Relaxed structures from a DFT study of Mn at the Σ7 (321)[-111] symmetric tilt grain boundary in fcc Cu

They can include metastable forms and reference structures, such as a clean host or a free molecule. Learned potentials proposed many of the starting structures, and made any amorphous part.

A slab (199 Cu and 1 Mn atoms, net moment 4.2 μB), relaxed in r2SCAN with the first 32 atoms held:
200
Lattice="8.2576 -3.8621 0 8.2576 7.7243 0 0 0 36.37" pbc="T T F"
Cu 4.974 -0.899 16.291
Cu 11.168 -0.899 16.291
Cu 9.103 2.963 16.291
Cu 15.297 2.963 16.291
Cu 6.921 -2.365 17.173
Cu 4.856 1.497 17.173
Cu 11.05 1.497 17.173
Cu 8.985 5.359 17.173
Cu 0.884 0.216 17.443
Cu 7.078 0.216 17.443
Cu 5.014 4.078 17.443
Cu 11.207 4.078 17.443
Cu 2.869 -1.207 17.562
Cu 9.063 -1.207 17.562
Cu 6.998 2.655 17.562
Cu 13.192 2.655 17.562
Cu 5.237 -0.889 18.631
Cu 11.431 -0.889 18.631
Cu 9.366 2.973 18.631
Cu 15.559 2.973 18.631
Cu 3.312 0.571 19.028
Cu 9.506 0.571 19.028
Cu 7.441 4.433 19.028
Cu 13.635 4.433 19.028
Cu 9.502 -2.153 19.629
Cu 7.438 1.709 19.629
Cu 13.631 1.709 19.629
Cu 11.566 5.571 19.629
Cu 7.442 -0.772 19.793
Cu 5.377 3.09 19.793
Cu 11.571 3.09 19.793
Cu 9.506 6.952 19.793
Cu 9.112 -2.841 6.508
Cu 7.048 1.021 6.507
Cu 13.241 1.021 6.508
Cu 11.177 4.883 6.508
Cu 2.886 -0.374 6.9
Cu 9.079 -0.374 6.9
Cu 7.015 3.488 6.9
Cu 13.208 3.488 6.9
Cu 4.951 -1.746 7.31
Cu 2.886 2.117 7.31
Cu 9.08 2.116 7.31
Cu 7.015 5.979 7.31
Cu 7.004 -3.139 7.754
Cu 4.939 0.723 7.754
Cu 11.132 0.723 7.754
Cu 9.068 4.585 7.754
Cu 6.99 -0.69 8.221
Cu 4.926 3.172 8.221
Cu 11.119 3.172 8.221
Cu 9.055 7.034 8.221
Cu 9.061 -2.032 8.762
Cu 6.997 1.83 8.762
Cu 13.19 1.83 8.762
Cu 11.125 5.692 8.762
Cu 2.886 0.46 9.225
Cu 9.079 0.459 9.226
Cu 7.015 4.322 9.225
Cu 13.208 4.322 9.225
Cu 4.956 -0.92 9.695
Cu 11.149 -0.919 9.695
Cu 9.085 2.943 9.695
Cu 15.278 2.943 9.695
Cu 7.017 -2.303 10.171
Cu 4.952 1.559 10.171
Cu 11.146 1.559 10.172
Cu 9.081 5.421 10.172
Cu 0.828 0.166 10.642
Cu 7.021 0.166 10.642
Cu 4.957 4.028 10.642
Cu 11.15 4.028 10.642
Cu 2.896 -1.209 11.13
Cu 9.089 -1.209 11.13
Cu 7.024 2.653 11.129
Cu 13.218 2.653 11.13
Cu 2.896 1.278 11.597
Cu 9.089 1.278 11.597
Cu 7.025 5.14 11.597
Cu 13.218 5.14 11.597
Cu 4.959 -0.094 12.08
Cu 11.152 -0.094 12.08
Cu 9.088 3.768 12.08
Cu 15.281 3.768 12.08
Cu 7.031 -1.478 12.573
Cu 4.967 2.384 12.573
Cu 11.16 2.384 12.573
Cu 9.096 6.246 12.573
Cu 9.09 -2.877 13.033
Cu 7.026 0.985 13.033
Cu 13.219 0.985 13.033
Cu 11.155 4.847 13.033
Cu 2.896 -0.373 13.523
Cu 9.089 -0.373 13.523
Cu 7.025 3.489 13.523
Cu 13.218 3.489 13.523
Cu 4.97 -1.743 13.963
Cu 2.906 2.119 13.963
Cu 9.099 2.119 13.963
Cu 7.035 5.981 13.963
Cu 7.026 -3.118 14.481
Cu 4.962 0.744 14.481
Cu 11.155 0.744 14.481
Cu 9.091 4.606 14.481
Cu 7.052 -0.683 15.02
Cu 4.987 3.179 15.02
Cu 11.181 3.179 15.02
Cu 9.116 7.041 15.02
Cu 9.081 -2.076 15.37
Cu 7.017 1.785 15.37
Cu 13.21 1.786 15.37
Cu 11.146 5.648 15.37
Cu 2.907 0.519 15.898
Cu 9.1 0.519 15.898
Cu 7.036 4.381 15.897
Cu 13.229 4.381 15.898
Cu 7.445 -3.176 20.479
Cu 5.38 0.688 20.477
Cu 11.573 0.687 20.478
Cu 9.509 4.549 20.478
Cu 5.398 -1.773 20.979
Cu 3.333 2.089 20.98
Cu 9.526 2.089 20.98
Cu 7.462 5.949 20.982
Cu 3.296 -0.413 21.384
Cu 9.491 -0.412 21.388
Cu 7.427 3.45 21.391
Cu 13.622 3.451 21.389
Cu 1.249 0.926 21.917
Cu 7.442 0.926 21.917
Cu 5.378 4.788 21.92
Cu 11.572 4.789 21.916
Cu 7.452 -1.522 22.348
Cu 11.581 2.344 22.341
Cu 9.516 6.202 22.348
Cu 5.387 2.342 22.35
Cu 5.365 -0.14 22.863
Cu 11.561 -0.141 22.867
Cu 9.498 3.721 22.869
Cu 15.693 3.722 22.869
Cu 3.314 1.229 23.33
Cu 9.504 1.233 23.334
Cu 7.441 5.094 23.341
Cu 13.637 5.097 23.334
Cu 3.306 -1.249 23.79
Cu 9.499 -1.25 23.793
Cu 7.435 2.613 23.798
Cu 13.632 2.615 23.792
Cu 1.248 0.126 24.289
Cu 7.428 0.121 24.285
Cu 5.371 3.986 24.3
Cu 11.568 3.99 24.287
Cu 7.439 -2.35 24.765
Cu 5.373 1.509 24.762
Cu 11.566 1.52 24.753
Cu 9.503 5.374 24.764
Cu 5.368 -0.978 25.246
Cu 3.307 2.876 25.243
Cu 7.444 6.75 25.248
Cu 9.501 2.884 25.251
Cu 3.303 0.398 25.723
Cu 9.48 0.392 25.717
Cu 7.439 4.256 25.734
Cu 13.629 4.26 25.721
Cu 9.491 -2.073 26.2
Cu 7.424 1.779 26.194
Cu 13.64 1.795 26.193
Cu 11.555 5.661 26.188
Cu 7.423 -0.696 26.683
Cu 5.383 3.16 26.687
Cu 11.557 3.201 26.681
Cu 9.495 7.036 26.681
Cu 7.423 -3.176 27.147
Cu 5.356 0.682 27.145
Cu 9.487 4.564 27.146
Mn 11.549 0.7 27.205
Cu 5.336 -1.813 27.611
Cu 3.268 2.028 27.63
Cu 9.436 2.084 27.612
Cu 7.408 5.917 27.624
Cu 3.266 -0.473 28.147
Cu 13.585 3.395 28.144
Cu 9.436 -0.483 28.169
Cu 7.386 3.408 28.168
Cu 1.206 0.944 28.628
Cu 7.401 0.949 28.623
Cu 11.533 4.819 28.619
Cu 5.37 4.823 28.681
Cu 7.399 -1.532 29.072
Cu 5.344 2.337 29.069
Cu 11.571 2.375 29.138
Cu 9.491 6.214 29.074
Cu 5.348 -0.157 29.472
Cu 11.554 -0.164 29.546
Cu 9.485 3.725 29.474
Cu 15.665 3.71 29.478
Cu 9.531 1.251 29.849
Cu 3.317 1.216 29.881
Cu 7.484 5.116 29.898
Cu 13.628 5.094 29.874

A slab (199 Cu and 1 Mn atoms, net moment 4.2 μB), relaxed in r2SCAN with the first 32 atoms held:
200
Lattice="8.2576 -3.8621 0 8.2576 7.7243 0 0 0 36.37" pbc="T T F"
Cu 4.974 -0.899 16.291
Cu 11.168 -0.899 16.291
Cu 9.103 2.963 16.291
Cu 15.297 2.963 16.291
Cu 6.921 -2.365 17.173
Cu 4.856 1.497 17.173
Cu 11.05 1.497 17.173
Cu 8.985 5.359 17.173
Cu 0.884 0.216 17.443
Cu 7.078 0.216 17.443
Cu 5.014 4.078 17.443
Cu 11.207 4.078 17.443
Cu 2.869 -1.207 17.562
Cu 9.063 -1.207 17.562
Cu 6.998 2.655 17.562
Cu 13.192 2.655 17.562
Cu 5.237 -0.889 18.631
Cu 11.431 -0.889 18.631
Cu 9.366 2.973 18.631
Cu 15.559 2.973 18.631
Cu 3.312 0.571 19.028
Cu 9.506 0.571 19.028
Cu 7.441 4.433 19.028
Cu 13.635 4.433 19.028
Cu 9.502 -2.153 19.629
Cu 7.438 1.709 19.629
Cu 13.631 1.709 19.629
Cu 11.566 5.571 19.629
Cu 7.442 -0.772 19.793
Cu 5.377 3.09 19.793
Cu 11.571 3.09 19.793
Cu 9.506 6.952 19.793
Cu 9.113 -2.842 6.508
Cu 7.049 1.02 6.508
Cu 13.242 1.02 6.508
Cu 11.177 4.882 6.508
Cu 2.887 -0.375 6.901
Cu 9.08 -0.375 6.9
Cu 7.015 3.487 6.9
Cu 13.208 3.487 6.901
Cu 4.951 -1.746 7.31
Cu 2.887 2.116 7.31
Cu 9.08 2.116 7.31
Cu 7.016 5.978 7.31
Cu 7.004 -3.14 7.754
Cu 4.94 0.723 7.754
Cu 11.133 0.723 7.754
Cu 9.068 4.585 7.754
Cu 6.991 -0.691 8.221
Cu 4.926 3.171 8.222
Cu 11.12 3.171 8.222
Cu 9.055 7.033 8.221
Cu 9.061 -2.032 8.762
Cu 6.997 1.83 8.762
Cu 13.19 1.83 8.762
Cu 11.126 5.692 8.763
Cu 2.886 0.459 9.226
Cu 9.08 0.459 9.226
Cu 7.015 4.321 9.226
Cu 13.208 4.321 9.226
Cu 4.956 -0.92 9.695
Cu 11.149 -0.92 9.695
Cu 9.085 2.942 9.695
Cu 15.278 2.942 9.695
Cu 7.017 -2.304 10.172
Cu 4.953 1.559 10.172
Cu 11.146 1.559 10.172
Cu 9.082 5.421 10.172
Cu 0.828 0.165 10.642
Cu 7.021 0.165 10.642
Cu 4.957 4.027 10.642
Cu 11.15 4.027 10.642
Cu 2.896 -1.21 11.13
Cu 9.089 -1.21 11.13
Cu 7.025 2.652 11.13
Cu 13.218 2.652 11.13
Cu 2.896 1.277 11.598
Cu 9.09 1.277 11.598
Cu 7.025 5.139 11.597
Cu 13.218 5.139 11.598
Cu 4.96 -0.095 12.08
Cu 11.153 -0.095 12.08
Cu 9.088 3.768 12.08
Cu 15.282 3.768 12.08
Cu 7.031 -1.479 12.573
Cu 4.967 2.384 12.573
Cu 11.16 2.384 12.573
Cu 9.096 6.246 12.573
Cu 9.09 -2.877 13.033
Cu 7.026 0.985 13.033
Cu 13.219 0.985 13.033
Cu 11.155 4.847 13.033
Cu 2.896 -0.373 13.523
Cu 9.089 -0.373 13.523
Cu 7.025 3.489 13.523
Cu 13.218 3.489 13.523
Cu 4.97 -1.744 13.963
Cu 2.906 2.119 13.963
Cu 9.099 2.119 13.963
Cu 7.035 5.981 13.963
Cu 7.026 -3.118 14.481
Cu 4.962 0.744 14.481
Cu 11.155 0.744 14.481
Cu 9.09 4.606 14.481
Cu 7.052 -0.684 15.02
Cu 4.988 3.179 15.02
Cu 11.181 3.178 15.02
Cu 9.116 7.041 15.02
Cu 9.081 -2.077 15.37
Cu 7.017 1.785 15.37
Cu 13.21 1.785 15.37
Cu 11.146 5.647 15.371
Cu 2.907 0.518 15.897
Cu 9.1 0.519 15.897
Cu 7.036 4.381 15.897
Cu 13.229 4.38 15.897
Cu 7.444 -3.175 20.477
Cu 5.381 0.688 20.478
Cu 11.573 0.686 20.477
Cu 9.508 4.548 20.476
Cu 5.398 -1.772 20.98
Cu 3.334 2.089 20.981
Cu 9.526 2.088 20.978
Cu 7.46 5.95 20.978
Cu 3.299 -0.411 21.389
Cu 9.492 -0.412 21.39
Cu 7.426 3.449 21.39
Cu 13.62 3.45 21.388
Cu 1.25 0.927 21.917
Cu 7.443 0.926 21.919
Cu 5.377 4.787 21.916
Cu 11.571 4.787 21.916
Cu 7.453 -1.521 22.347
Cu 11.58 2.339 22.345
Cu 9.515 6.2 22.341
Cu 5.387 2.34 22.351
Cu 5.371 -0.139 22.869
Cu 11.562 -0.141 22.869
Cu 9.496 3.719 22.865
Cu 15.691 3.722 22.864
Cu 3.315 1.235 23.339
Cu 9.506 1.233 23.335
Cu 7.44 5.095 23.334
Cu 13.634 5.096 23.334
Cu 3.305 -1.25 23.788
Cu 9.501 -1.249 23.796
Cu 7.436 2.61 23.799
Cu 13.628 2.613 23.79
Cu 1.246 0.117 24.281
Cu 7.44 0.124 24.294
Cu 5.374 3.985 24.291
Cu 11.565 3.983 24.285
Cu 7.437 -2.35 24.759
Cu 5.376 1.512 24.77
Cu 11.567 1.512 24.76
Cu 9.499 5.37 24.755
Cu 5.364 -0.978 25.244
Cu 9.498 2.883 25.248
Cu 7.436 6.75 25.242
Cu 3.307 2.889 25.254
Cu 3.307 0.393 25.724
Cu 9.5 0.4 25.734
Cu 7.434 4.257 25.726
Cu 13.623 4.262 25.72
Cu 9.496 -2.088 26.186
Cu 7.434 1.78 26.209
Cu 13.628 1.793 26.184
Cu 11.55 5.648 26.184
Cu 7.421 -0.698 26.68
Cu 5.376 3.172 26.68
Cu 11.557 3.172 26.673
Cu 9.493 7.025 26.667
Cu 7.418 -3.17 27.139
Cu 5.369 0.685 27.149
Cu 11.575 0.703 27.146
Cu 9.484 4.558 27.135
Cu 5.318 -1.802 27.612
Cu 3.303 2.053 27.607
Cu 9.469 2.077 27.629
Cu 7.406 5.925 27.61
Cu 13.583 3.412 28.135
Cu 3.254 -0.455 28.15
Mn 9.482 -0.472 28.239
Cu 7.395 3.403 28.156
Cu 1.183 0.897 28.614
Cu 5.361 4.831 28.605
Cu 11.522 4.823 28.602
Cu 7.391 0.958 28.659
Cu 7.353 -1.545 29.076
Cu 5.349 2.357 29.072
Cu 11.553 2.364 29.069
Cu 9.47 6.194 29.07
Cu 5.316 -0.139 29.479
Cu 11.605 -0.09 29.535
Cu 9.479 3.744 29.472
Cu 15.64 3.704 29.481
Cu 3.274 1.298 29.856
Cu 9.525 1.322 29.942
Cu 7.439 5.108 29.878
Cu 13.588 5.096 29.882

A slab (199 Cu and 1 Mn atoms, net moment 4.5 μB), relaxed in r2SCAN with the first 32 atoms held:
200
Lattice="8.2576 -3.8621 0 8.2576 7.7243 0 0 0 36.37" pbc="T T F"
Cu 4.974 -0.899 16.291
Cu 11.168 -0.899 16.291
Cu 9.103 2.963 16.291
Cu 15.297 2.963 16.291
Cu 6.921 -2.365 17.173
Cu 4.856 1.497 17.173
Cu 11.05 1.497 17.173
Cu 8.985 5.359 17.173
Cu 0.884 0.216 17.443
Cu 7.078 0.216 17.443
Cu 5.014 4.078 17.443
Cu 11.207 4.078 17.443
Cu 2.869 -1.207 17.562
Cu 9.063 -1.207 17.562
Cu 6.998 2.655 17.562
Cu 13.192 2.655 17.562
Cu 5.237 -0.889 18.631
Cu 11.431 -0.889 18.631
Cu 9.366 2.973 18.631
Cu 15.559 2.973 18.631
Cu 3.312 0.571 19.028
Cu 9.506 0.571 19.028
Cu 7.441 4.433 19.028
Cu 13.635 4.433 19.028
Cu 9.502 -2.153 19.629
Cu 7.438 1.709 19.629
Cu 13.631 1.709 19.629
Cu 11.566 5.571 19.629
Cu 7.442 -0.772 19.793
Cu 5.377 3.09 19.793
Cu 11.571 3.09 19.793
Cu 9.506 6.952 19.793
Cu 9.113 -2.842 6.509
Cu 7.049 1.021 6.509
Cu 13.242 1.021 6.509
Cu 11.177 4.883 6.509
Cu 2.887 -0.375 6.902
Cu 9.08 -0.375 6.901
Cu 7.016 3.487 6.902
Cu 13.209 3.487 6.901
Cu 4.951 -1.746 7.311
Cu 2.887 2.116 7.311
Cu 9.08 2.116 7.311
Cu 7.016 5.978 7.311
Cu 7.004 -3.14 7.755
Cu 4.94 0.723 7.755
Cu 11.133 0.723 7.755
Cu 9.069 4.585 7.755
Cu 6.991 -0.691 8.222
Cu 4.927 3.171 8.222
Cu 11.12 3.171 8.222
Cu 9.055 7.033 8.222
Cu 9.061 -2.032 8.763
Cu 6.997 1.83 8.763
Cu 13.19 1.83 8.763
Cu 11.126 5.692 8.763
Cu 2.887 0.459 9.226
Cu 9.08 0.459 9.226
Cu 7.015 4.321 9.226
Cu 13.209 4.321 9.226
Cu 4.957 -0.92 9.696
Cu 11.15 -0.92 9.696
Cu 9.085 2.942 9.696
Cu 15.279 2.942 9.696
Cu 7.017 -2.304 10.172
Cu 4.953 1.559 10.173
Cu 11.146 1.559 10.172
Cu 9.082 5.421 10.172
Cu 0.828 0.165 10.643
Cu 7.022 0.165 10.643
Cu 4.957 4.027 10.643
Cu 11.151 4.027 10.643
Cu 2.896 -1.21 11.13
Cu 9.09 -1.21 11.13
Cu 7.025 2.652 11.13
Cu 13.218 2.653 11.13
Cu 2.896 1.277 11.598
Cu 9.09 1.277 11.598
Cu 7.025 5.139 11.598
Cu 13.219 5.139 11.598
Cu 4.96 -0.095 12.081
Cu 11.153 -0.095 12.081
Cu 9.088 3.768 12.081
Cu 15.282 3.768 12.081
Cu 7.032 -1.479 12.573
Cu 4.967 2.384 12.573
Cu 11.161 2.384 12.573
Cu 9.096 6.246 12.573
Cu 9.091 -2.877 13.033
Cu 7.026 0.985 13.033
Cu 13.219 0.985 13.034
Cu 11.155 4.847 13.033
Cu 2.896 -0.373 13.524
Cu 9.089 -0.373 13.524
Cu 7.025 3.489 13.523
Cu 13.218 3.489 13.523
Cu 4.97 -1.743 13.963
Cu 2.906 2.119 13.963
Cu 9.099 2.119 13.963
Cu 7.035 5.981 13.963
Cu 7.026 -3.118 14.481
Cu 4.962 0.744 14.481
Cu 11.155 0.744 14.481
Cu 9.091 4.606 14.481
Cu 7.052 -0.684 15.02
Cu 4.988 3.179 15.02
Cu 11.181 3.179 15.02
Cu 9.117 7.041 15.02
Cu 9.081 -2.077 15.37
Cu 7.017 1.785 15.37
Cu 13.21 1.786 15.37
Cu 11.146 5.647 15.37
Cu 2.907 0.519 15.898
Cu 9.1 0.519 15.898
Cu 7.036 4.381 15.898
Cu 13.23 4.381 15.898
Cu 7.444 -3.175 20.477
Cu 5.38 0.686 20.478
Cu 11.573 0.687 20.477
Cu 9.509 4.549 20.477
Cu 5.398 -1.774 20.982
Cu 3.332 2.088 20.98
Cu 9.526 2.088 20.98
Cu 7.463 5.952 20.98
Cu 3.299 -0.412 21.39
Cu 9.491 -0.413 21.388
Cu 7.426 3.45 21.388
Cu 13.621 3.451 21.39
Cu 1.249 0.925 21.915
Cu 7.442 0.924 21.915
Cu 5.378 4.789 21.917
Cu 11.573 4.788 21.917
Cu 7.452 -1.522 22.349
Cu 5.386 2.339 22.346
Cu 11.581 2.341 22.347
Cu 9.518 6.203 22.346
Cu 5.37 -0.141 22.87
Cu 11.561 -0.141 22.866
Cu 9.499 3.721 22.864
Cu 15.692 3.723 22.868
Cu 3.312 1.233 23.335
Cu 9.505 1.232 23.332
Cu 7.441 5.095 23.332
Cu 13.637 5.096 23.341
Cu 9.499 -1.252 23.792
Cu 3.309 -1.25 23.795
Cu 7.434 2.61 23.789
Cu 13.63 2.615 23.795
Cu 1.246 0.123 24.287
Cu 7.437 0.12 24.291
Cu 5.372 3.984 24.287
Cu 11.57 3.986 24.29
Cu 7.439 -2.35 24.769
Cu 5.372 1.51 24.763
Cu 11.567 1.511 24.758
Cu 9.502 5.373 24.757
Cu 3.305 2.884 25.245
Cu 9.499 2.885 25.239
Cu 7.436 6.749 25.245
Cu 5.374 -0.978 25.256
Cu 3.304 0.392 25.726
Cu 9.497 0.394 25.716
Cu 7.433 4.258 25.715
Cu 13.631 4.262 25.735
Cu 9.49 -2.081 26.191
Cu 7.427 1.785 26.186
Cu 13.625 1.788 26.188
Cu 11.559 5.646 26.192
Cu 7.432 -0.695 26.703
Cu 5.369 3.169 26.675
Cu 11.561 3.169 26.673
Cu 9.493 7.022 26.67
Cu 5.362 0.687 27.145
Cu 11.567 0.695 27.131
Cu 9.487 4.549 27.134
Cu 7.429 -3.163 27.163
Cu 5.351 -1.802 27.632
Cu 3.285 2.053 27.604
Cu 9.471 2.059 27.597
Cu 7.404 5.92 27.606
Cu 3.268 -0.47 28.145
Cu 9.493 -0.453 28.113
Cu 7.394 3.417 28.128
Cu 13.588 3.405 28.145
Cu 1.232 0.921 28.599
Cu 7.396 0.993 28.609
Cu 5.344 4.822 28.616
Cu 11.527 4.809 28.602
Cu 11.543 2.342 29.061
Cu 5.35 2.358 29.068
Cu 9.479 6.191 29.063
Mn 7.51 -1.462 29.332
Cu 5.313 -0.122 29.482
Cu 11.549 -0.139 29.464
Cu 9.479 3.701 29.462
Cu 15.663 3.675 29.483
Cu 9.498 1.221 29.851
Cu 3.294 1.267 29.868
Cu 7.45 5.081 29.871
Cu 13.604 5.087 29.89

A slab (200 Cu and 1 Mn atoms, net moment 4.8 μB), relaxed in r2SCAN with the first 32 atoms held:
201
Lattice="8.2576 -3.8621 0 8.2576 7.7243 0 0 0 36.37" pbc="T T F"
Cu 4.974 -0.899 16.291
Cu 11.168 -0.899 16.291
Cu 9.103 2.963 16.291
Cu 15.297 2.963 16.291
Cu 6.921 -2.365 17.173
Cu 4.856 1.497 17.173
Cu 11.05 1.497 17.173
Cu 8.985 5.359 17.173
Cu 0.884 0.216 17.443
Cu 7.078 0.216 17.443
Cu 5.014 4.078 17.443
Cu 11.207 4.078 17.443
Cu 2.869 -1.207 17.562
Cu 9.063 -1.207 17.562
Cu 6.998 2.655 17.562
Cu 13.192 2.655 17.562
Cu 5.237 -0.889 18.631
Cu 11.431 -0.889 18.631
Cu 9.366 2.973 18.631
Cu 15.559 2.973 18.631
Cu 3.312 0.571 19.028
Cu 9.506 0.571 19.028
Cu 7.441 4.433 19.028
Cu 13.635 4.433 19.028
Cu 9.502 -2.153 19.629
Cu 7.438 1.709 19.629
Cu 13.631 1.709 19.629
Cu 11.566 5.571 19.629
Cu 7.442 -0.772 19.793
Cu 5.377 3.09 19.793
Cu 11.571 3.09 19.793
Cu 9.506 6.952 19.793
Cu 9.112 -2.84 6.507
Cu 7.048 1.022 6.508
Cu 13.241 1.021 6.508
Cu 11.176 4.883 6.508
Cu 2.886 -0.374 6.901
Cu 9.079 -0.373 6.9
Cu 7.015 3.489 6.9
Cu 13.208 3.488 6.901
Cu 4.95 -1.745 7.311
Cu 2.886 2.117 7.311
Cu 9.08 2.117 7.31
Cu 7.015 5.979 7.309
Cu 7.003 -3.139 7.754
Cu 4.939 0.724 7.755
Cu 11.132 0.724 7.754
Cu 9.068 4.586 7.754
Cu 6.99 -0.69 8.221
Cu 4.926 3.172 8.222
Cu 11.119 3.172 8.222
Cu 9.055 7.035 8.221
Cu 9.061 -2.031 8.762
Cu 6.997 1.831 8.762
Cu 13.19 1.831 8.762
Cu 11.125 5.693 8.763
Cu 2.886 0.46 9.226
Cu 9.079 0.46 9.225
Cu 7.015 4.322 9.225
Cu 13.208 4.322 9.226
Cu 4.956 -0.919 9.695
Cu 11.149 -0.919 9.696
Cu 9.085 2.943 9.695
Cu 15.278 2.943 9.695
Cu 7.017 -2.303 10.171
Cu 4.952 1.56 10.172
Cu 11.146 1.559 10.172
Cu 9.081 5.422 10.172
Cu 0.828 0.166 10.642
Cu 7.021 0.166 10.642
Cu 4.957 4.028 10.642
Cu 11.15 4.028 10.643
Cu 2.896 -1.209 11.13
Cu 9.089 -1.209 11.129
Cu 7.024 2.653 11.129
Cu 13.218 2.653 11.13
Cu 2.896 1.278 11.598
Cu 9.089 1.278 11.598
Cu 7.025 5.14 11.597
Cu 13.218 5.14 11.598
Cu 4.959 -0.094 12.08
Cu 11.152 -0.094 12.081
Cu 9.088 3.768 12.081
Cu 15.282 3.768 12.08
Cu 7.031 -1.478 12.573
Cu 4.967 2.384 12.573
Cu 11.16 2.384 12.573
Cu 9.096 6.247 12.573
Cu 9.09 -2.877 13.033
Cu 7.026 0.985 13.033
Cu 13.219 0.985 13.033
Cu 11.155 4.848 13.034
Cu 2.896 -0.373 13.523
Cu 9.089 -0.373 13.523
Cu 7.025 3.49 13.522
Cu 13.218 3.49 13.523
Cu 4.97 -1.743 13.963
Cu 2.906 2.119 13.963
Cu 9.099 2.119 13.963
Cu 7.035 5.981 13.962
Cu 7.026 -3.118 14.481
Cu 4.961 0.744 14.481
Cu 11.155 0.744 14.482
Cu 9.091 4.607 14.481
Cu 7.052 -0.683 15.02
Cu 4.988 3.179 15.02
Cu 11.181 3.179 15.02
Cu 9.116 7.041 15.02
Cu 9.081 -2.077 15.37
Cu 7.017 1.786 15.37
Cu 13.21 1.786 15.37
Cu 11.146 5.648 15.371
Cu 2.907 0.518 15.897
Cu 9.1 0.518 15.897
Cu 7.036 4.381 15.897
Cu 13.23 4.381 15.898
Cu 7.444 -3.175 20.475
Cu 5.381 0.687 20.478
Cu 11.574 0.688 20.473
Cu 9.508 4.55 20.476
Cu 5.397 -1.773 20.98
Cu 3.335 2.089 20.981
Cu 9.527 2.089 20.977
Cu 7.462 5.95 20.979
Cu 3.298 -0.412 21.388
Cu 9.492 -0.412 21.391
Cu 7.426 3.449 21.39
Cu 13.621 3.45 21.388
Cu 1.25 0.926 21.917
Cu 7.443 0.927 21.918
Cu 5.378 4.786 21.918
Cu 11.571 4.786 21.915
Cu 7.451 -1.521 22.345
Cu 11.582 2.339 22.346
Cu 9.516 6.202 22.348
Cu 5.388 2.339 22.354
Cu 5.37 -0.138 22.87
Cu 11.564 -0.138 22.863
Cu 9.498 3.72 22.863
Cu 15.691 3.72 22.864
Cu 3.314 1.234 23.337
Cu 9.509 1.236 23.331
Cu 7.441 5.092 23.334
Cu 13.634 5.095 23.333
Cu 3.306 -1.251 23.79
Cu 9.501 -1.25 23.797
Cu 7.437 2.611 23.799
Cu 13.63 2.611 23.792
Cu 1.245 0.122 24.289
Cu 7.44 0.126 24.288
Cu 5.376 3.985 24.295
Cu 11.567 3.983 24.286
Cu 7.437 -2.351 24.752
Cu 5.376 1.512 24.776
Cu 11.571 1.513 24.765
Cu 9.5 5.37 24.757
Cu 5.367 -0.977 25.245
Cu 3.311 2.89 25.241
Cu 9.502 2.888 25.242
Cu 7.434 6.741 25.242
Cu 3.307 0.394 25.725
Cu 9.503 0.404 25.715
Cu 7.437 4.256 25.731
Cu 13.625 4.255 25.719
Cu 9.493 -2.08 26.192
Cu 7.433 1.782 26.207
Cu 13.626 1.785 26.198
Cu 11.553 5.643 26.183
Cu 7.422 -0.694 26.665
Cu 5.373 3.171 26.69
Cu 11.569 3.17 26.68
Cu 9.498 7.024 26.671
Cu 7.422 -3.18 27.123
Cu 9.496 4.554 27.143
Cu 5.366 0.687 27.157
Cu 11.563 0.69 27.155
Cu 5.332 -1.812 27.601
Cu 3.291 2.062 27.598
Cu 9.48 2.072 27.605
Cu 7.415 5.926 27.618
Cu 3.278 -0.464 28.141
Cu 9.457 -0.432 28.091
Cu 13.611 3.404 28.149
Cu 7.409 3.401 28.157
Cu 1.222 0.925 28.6
Cu 5.354 4.812 28.621
Cu 11.546 4.811 28.615
Cu 7.422 0.952 28.651
Cu 7.395 -1.529 29.047
Cu 5.365 2.344 29.073
Cu 11.572 2.353 29.066
Cu 9.497 6.202 29.067
Cu 5.352 -0.152 29.472
Cu 11.562 -0.146 29.522
Cu 9.491 3.719 29.471
Cu 15.698 3.735 29.494
Cu 3.321 1.251 29.884
Cu 9.553 1.253 29.882
Cu 7.459 5.12 29.871
Cu 13.645 5.108 29.874
Mn 9.437 -1.273 30.528
